Relaxed point defects in Sc2GeTe4 (C2/m)

Each is one defect in a periodic cell, named by the atoms that it adds and removes. Nearby atoms may have rearranged, and its site needn't be the most stable one. Unless it was free, the lattice is the bulk crystal's, which may come from another functional.

Ge in place of one Te atom (Ge9Sc16Te31, charge -2), relaxed in r2SCAN:
56
Lattice="1.261 8.3251 -7.0892 1.261 -8.3251 -7.0892 -14.2017 0 0.0054" pbc="T T T"
Ge -11.643 0.003 -14.167
Ge -6.655 0 -13.379
Sc -8.354 -1.977 -12.456
Sc -8.353 1.977 -12.457
Sc -1.377 0 -12.342
Te -10.264 0.001 -11.565
Te -3.178 -2.084 -11.543
Te -3.178 2.085 -11.544
Te -0.129 -4.17 -9.711
Te -7.201 -2.059 -9.719
Te -0.105 0.004 -9.716
Te -7.203 2.066 -9.716
Te -0.128 4.178 -9.711
Sc -9.03 -4.143 -8.931
Sc -1.958 -2.083 -8.89
Sc -9.034 0.002 -8.886
Sc -1.958 2.088 -8.89
Sc -9.032 4.145 -8.927
Te -10.99 -6.241 -7.961
Te -10.99 6.242 -7.962
Te -3.861 -4.13 -7.925
Te -10.995 -2.082 -7.946
Te -3.882 0.001 -7.909
Te -10.996 2.082 -7.946
Te -3.86 4.132 -7.925
Ge -12.92 -4.19 -7.084
Ge -5.812 -2.144 -7.128
Ge -12.928 0.001 -7.057
Ge -5.812 2.148 -7.13
Ge -12.921 4.193 -7.086
Ge -6.225 6.592 -6.952
Ge -6.225 -6.587 -6.942
Te -0.666 -6.238 -6.253
Te -7.781 -4.141 -6.275
Te -7.788 0.001 -6.252
Te -7.782 4.143 -6.273
Te -0.648 -2.076 -6.238
Te -0.649 2.08 -6.238
Te -0.665 6.241 -6.25
Sc -2.627 -4.158 -5.291
Sc -9.751 -2.075 -5.285
Sc -2.605 0.001 -5.277
Sc -9.751 2.077 -5.282
Sc -2.628 4.16 -5.29
Te -11.497 -4.225 -4.499
Te -4.446 -2.077 -4.476
Te -11.574 -0.002 -4.464
Te -4.447 2.074 -4.476
Te -11.502 4.221 -4.497
Te -8.471 -2.099 -2.649
Te -1.433 0.003 -2.596
Te -8.467 2.104 -2.649
Sc -3.258 -2.096 -1.786
Sc -10.238 0.003 -1.769
Sc -3.259 2.1 -1.788
Te -5.156 0 -0.805

Ge in place of one Te atom (Ge9Sc16Te31, charge -1, atomic moments summing to 0.6 μB), relaxed in r2SCAN:
56
Lattice="1.261 8.3251 -7.0892 1.261 -8.3251 -7.0892 -14.2017 0 0.0054" pbc="T T T"
Ge -11.678 0.003 -14.167
Ge -6.641 0 -13.368
Sc -8.406 -2.036 -12.397
Sc -1.382 -0.001 -12.353
Sc -8.404 2.036 -12.397
Te -10.281 0.001 -11.557
Te -3.188 -2.076 -11.542
Te -3.187 2.073 -11.542
Te -0.12 -4.17 -9.723
Te -7.19 -2.057 -9.729
Te -0.107 0.005 -9.713
Te -7.187 2.064 -9.731
Te -0.121 4.179 -9.722
Sc -9.04 -4.135 -8.92
Sc -1.954 -2.091 -8.892
Sc -9.036 0.003 -8.896
Sc -1.954 2.095 -8.89
Sc -9.04 4.137 -8.918
Te -10.969 -6.254 -7.934
Te -3.858 -4.135 -7.93
Te -10.996 -2.079 -7.936
Te -3.874 0.001 -7.911
Te -10.995 2.078 -7.933
Te -3.859 4.137 -7.929
Te -10.969 6.254 -7.935
Ge 1.253 -4.172 -7.096
Ge -5.78 -2.132 -7.106
Ge 1.241 0.001 -7.114
Ge -5.78 2.134 -7.109
Ge 1.258 4.178 -7.102
Ge -6.192 -6.548 -7
Ge -6.192 6.552 -7.014
Te -7.772 -4.141 -6.272
Te -7.774 0 -6.26
Te -7.773 4.145 -6.272
Te -0.667 -6.24 -6.25
Te -0.65 -2.081 -6.239
Te -0.65 2.086 -6.239
Te -0.664 6.243 -6.248
Sc -2.638 -4.166 -5.295
Sc -9.722 -2.072 -5.297
Sc -2.605 0.003 -5.278
Sc -9.717 2.074 -5.293
Sc -2.638 4.169 -5.295
Te -11.519 -4.182 -4.48
Te -4.442 -2.074 -4.476
Te -11.553 -0.001 -4.468
Te -4.444 2.075 -4.476
Te -11.519 4.178 -4.48
Te -8.471 -2.08 -2.616
Te -1.422 0.003 -2.603
Te -8.473 2.083 -2.611
Sc -3.244 -2.097 -1.786
Sc -10.296 0.001 -1.835
Sc -3.245 2.101 -1.789
Te -5.15 0 -0.813

Ge in place of one Sc atom (Ge9Sc15Te32, charge -1), relaxed in r2SCAN:
56
Lattice="1.261 8.3251 -7.0892 1.261 -8.3251 -7.0892 -14.2017 0 0.0054" pbc="T T T"
Ge -11.627 0.003 -14.088
Te -6.524 0.001 -13.351
Sc -8.496 -2.059 -12.386
Sc -1.36 0.002 -12.39
Sc -8.495 2.058 -12.387
Te -3.208 -2.074 -11.556
Te -10.309 0 -11.557
Te -3.208 2.074 -11.555
Te -0.137 -4.158 -9.711
Te -7.215 -2.084 -9.729
Te -0.138 0.002 -9.713
Te -7.215 2.097 -9.73
Te -0.136 4.163 -9.71
Sc -9.054 -4.173 -8.884
Sc -1.961 -2.084 -8.899
Ge -8.856 0.009 -8.873
Sc -1.962 2.088 -8.897
Sc -9.06 4.176 -8.885
Te -11 -6.252 -7.954
Te -10.999 6.255 -7.955
Te -3.913 -4.165 -7.925
Te -11.006 -2.119 -7.92
Te -3.913 0.001 -7.929
Te -11.005 2.122 -7.913
Te -3.91 4.169 -7.926
Ge -5.84 -6.245 -7.089
Ge -12.87 -4.083 -7.091
Ge -5.874 -2.062 -7.097
Ge -12.88 0.001 -7.129
Ge -5.876 2.054 -7.092
Ge -12.871 4.092 -7.082
Ge -5.84 6.242 -7.093
Te -0.683 -2.083 -6.263
Te -0.685 2.09 -6.262
Te -0.71 -6.253 -6.249
Te -7.787 -4.163 -6.245
Te -7.768 0.004 -6.2
Te -7.787 4.168 -6.246
Te -0.708 6.257 -6.247
Sc -2.625 -4.18 -5.281
Sc -9.753 -2.102 -5.28
Sc -2.625 0.002 -5.278
Sc -9.748 2.106 -5.278
Sc -2.626 4.183 -5.282
Te -11.569 -4.179 -4.459
Te -4.451 -2.084 -4.476
Te -11.554 0.002 -4.468
Te -4.452 2.083 -4.475
Te -11.568 4.175 -4.454
Te -8.477 -2.079 -2.629
Te -1.408 0.003 -2.637
Te -8.471 2.086 -2.629
Sc -3.217 -2.076 -1.81
Sc -10.304 0.004 -1.816
Sc -3.219 2.078 -1.809
Te -5.185 0.001 -0.848

Sc in place of one Ge atom (Ge15Sc33Te64, charge +1), relaxed in r2SCAN:
112
Lattice="2.522 8.3251 -14.1785 -2.522 8.3251 14.1785 12.9407 8.3251 7.0839" pbc="T T T"
Sc 5.72 10.412 -12.376
Te 6.966 10.398 -9.735
Te 3.2 6.241 -7.935
Te 3.2 10.406 -7.935
Te 10.32 12.496 -7.931
Ge 1.261 4.162 -7.089
Ge 1.263 8.325 -7.081
Ge 8.361 10.404 -7.088
Te 6.426 12.49 -6.249
Sc 4.469 6.242 -5.285
Sc 4.469 10.409 -5.285
Sc 11.571 12.496 -5.274
Sc 4.466 14.571 -5.291
Sc 11.563 16.65 -5.27
Te 2.649 8.326 -4.452
Te 2.639 12.488 -4.456
Te 9.74 14.571 -4.455
Te 5.726 6.233 -2.63
Te 5.725 10.414 -2.631
Te 12.824 12.485 -2.637
Te 5.722 14.568 -2.638
Te 12.827 16.649 -2.632
Sc 3.908 8.324 -1.813
Sc 3.893 12.495 -1.82
Sc 10.997 14.57 -1.804
Te 1.899 2.068 -0.861
Te 1.943 6.242 -0.85
Te 1.943 10.405 -0.85
Te 1.899 14.58 -0.861
Te 9.04 8.323 -0.837
Te 9.037 12.488 -0.846
Te 9.037 16.648 -0.85
Sc 0 0 0
Ge 0 4.251 0.001
Ge 7.102 6.246 -0.006
Ge 0 8.324 0
Ge 7.102 10.404 -0.007
Ge -0.001 12.397 -0.002
Ge 7.102 14.568 -0.002
Te 5.157 8.327 0.844
Te 5.145 12.499 0.84
Te 12.264 14.571 0.847
Te 5.141 16.651 0.837
Te 12.265 18.732 0.847
Sc 3.208 6.244 1.816
Sc 10.321 8.326 1.802
Sc 3.207 10.406 1.816
Sc 10.31 12.495 1.804
Sc 3.198 14.562 1.802
Sc 10.302 16.65 1.804
Sc 10.31 20.805 1.803
Te 1.372 4.166 2.633
Te 1.377 8.326 2.634
Te 8.495 10.401 2.641
Te 1.37 12.486 2.633
Te 8.472 14.569 2.631
Te 1.326 16.65 2.622
Te 8.472 18.734 2.631
Te 4.445 14.575 4.442
Te 4.469 6.241 4.453
Te 11.614 8.325 4.463
Te 4.469 10.407 4.452
Te 11.57 12.489 4.451
Te 11.564 16.649 4.45
Te 11.569 20.808 4.451
Sc 2.631 4.17 5.281
Sc 2.638 8.325 5.28
Sc 9.742 10.413 5.282
Sc 2.631 12.48 5.28
Sc 9.733 14.569 5.268
Sc 2.62 16.65 5.282
Sc 9.733 18.731 5.268
Te 0.676 6.244 6.237
Te 7.8 8.324 6.246
Te 0.676 10.404 6.237
Te 7.795 12.476 6.244
Te 7.783 16.648 6.24
Ge -1.261 4.163 7.089
Ge 5.839 6.243 7.086
Ge 5.838 10.407 7.085
Ge 5.838 14.571 7.091
Te 3.904 8.327 7.933
Te 11.042 10.395 7.945
Te 3.903 12.487 7.929
Te 10.998 14.57 7.934
Te 3.901 16.652 7.922
Te 10.998 18.733 7.934
Te 11.041 22.908 7.945
Sc 1.944 10.405 8.887
Sc 9.048 12.48 8.904
Sc 9.033 16.65 8.897
Te 0.114 8.326 9.715
Te 7.218 10.406 9.722
Te 0.117 12.49 9.721
Te 7.216 14.561 9.715
Te 7.216 18.741 9.714
Te 3.2 10.404 11.539
Te 10.302 12.488 11.541
Te 10.291 16.649 11.536
Sc 1.377 8.325 12.354
Sc 8.475 10.405 12.375
Sc 1.371 12.479 12.358
Sc 8.471 14.566 12.369
Sc 8.471 18.733 12.369
Te 6.515 12.485 13.332
Ge 4.58 10.407 14.176
Ge 11.677 16.651 14.164
Te 2.621 12.478 15.015
Te 9.74 14.57 15.019
Te 9.74 18.735 15.019
Te 5.975 14.578 16.819
Sc 7.221 14.563 19.46
